Computed properties of CaPdPtGe2 (P4/nmm)

The starting structure is a guess, made by putting other elements into another crystal's structure, and relaxing or resizing it with learned potentials.

r2SCAN: meta-GGA DFT (our DFT code), gave the structure
HSE06: hybrid DFT (our DFT code), at the r2SCAN geometry
PBEsol: plane-wave DFT (our DFT code), relaxed for itself
PET-MAD-S 1.6: machine-learned potential, relaxed for itself

Computing times, on virtual CPUs of a shared AMD EPYC server
Method | k-points | One run
r2SCAN (our DFT code) | 7×7×3 | 51 s on 1 CPU
r2SCAN (VASP) | 7×7×3 | not given
PBEsol (our DFT code) | 7×7×3 | 28 s on 1 CPU
r2SCAN (our DFT code, second run) | 7×7×3 | 73 s on 2 CPUs
HSE06 (our DFT code) | 7×7×3 | 77 s on 6 CPUs
PET-MAD-S 1.6 | n/a | under 1 s on 1 CPU
PBEsol+DMFT (w2dynamics) | 8×8×4 | not given
One run is the wall time to compute the 10-atom cell from scratch, at fixed geometry with those k-points, plus any analysis of its bands, orbitals and charges, which differs between methods. DMFT's k-points and times are for primitive cells, which can have fewer atoms, and one run covers its bands and all the iterations of its loop.

HSE06 tends to make a metal's bands too wide and its moments too large, so a GGA is often nearer to measurement. The density of states is a broadened average over interpolated bands, and can be 20% or more from the value at the Fermi level itself.

The crystal is tetragonal (P4/nmm). Its primitive cell in extended XYZ format, in Å:
10
Lattice="4.3497 0 0 0 4.3497 0 0 0 9.944" pbc="T T T"
Ca 2.175 0 2.524
Ca 0 2.175 7.42
Ge 0 0 4.972
Ge 2.175 2.175 4.972
Ge 2.175 0 8.688
Ge 0 2.175 1.256
Pd 0 0 0
Pd 2.175 2.175 0
Pt 2.175 0 6.232
Pt 0 2.175 3.712

At 0 K, PBEsol finds no imaginary vibration at the zone centre.

Formation energy (eV/atom): r2SCAN gives −0.799, PBEsol gives −0.788, PET-MAD-S 1.6 gives −0.797
Volume per atom (Å³): r2SCAN gives 18.81, PBEsol gives 18.52, PET-MAD-S 1.6 gives 18.95
Bulk modulus (GPa): PBEsol gives 114, PET-MAD-S 1.6 gives 92
Density of states at E_F (states/eV per atom): r2SCAN gives 0.42, HSE06 gives 0.34, PBEsol gives 0.45
Highest phonon at Γ (cm⁻¹): PBEsol gives 230, PET-MAD-S 1.6 gives 214

It has no band gap in r2SCAN. It has none in HSE06 either. Dynamical mean-field theory (PBEsol+DMFT in w2dynamics; U = 5.1 eV and J = 0.7 eV on Pd d) describes the paramagnet at 600 K. Such results depend on U and J. The paramagnet is a Fermi liquid. It has a mass enhancement of 1.0 and no large unscreened d moment.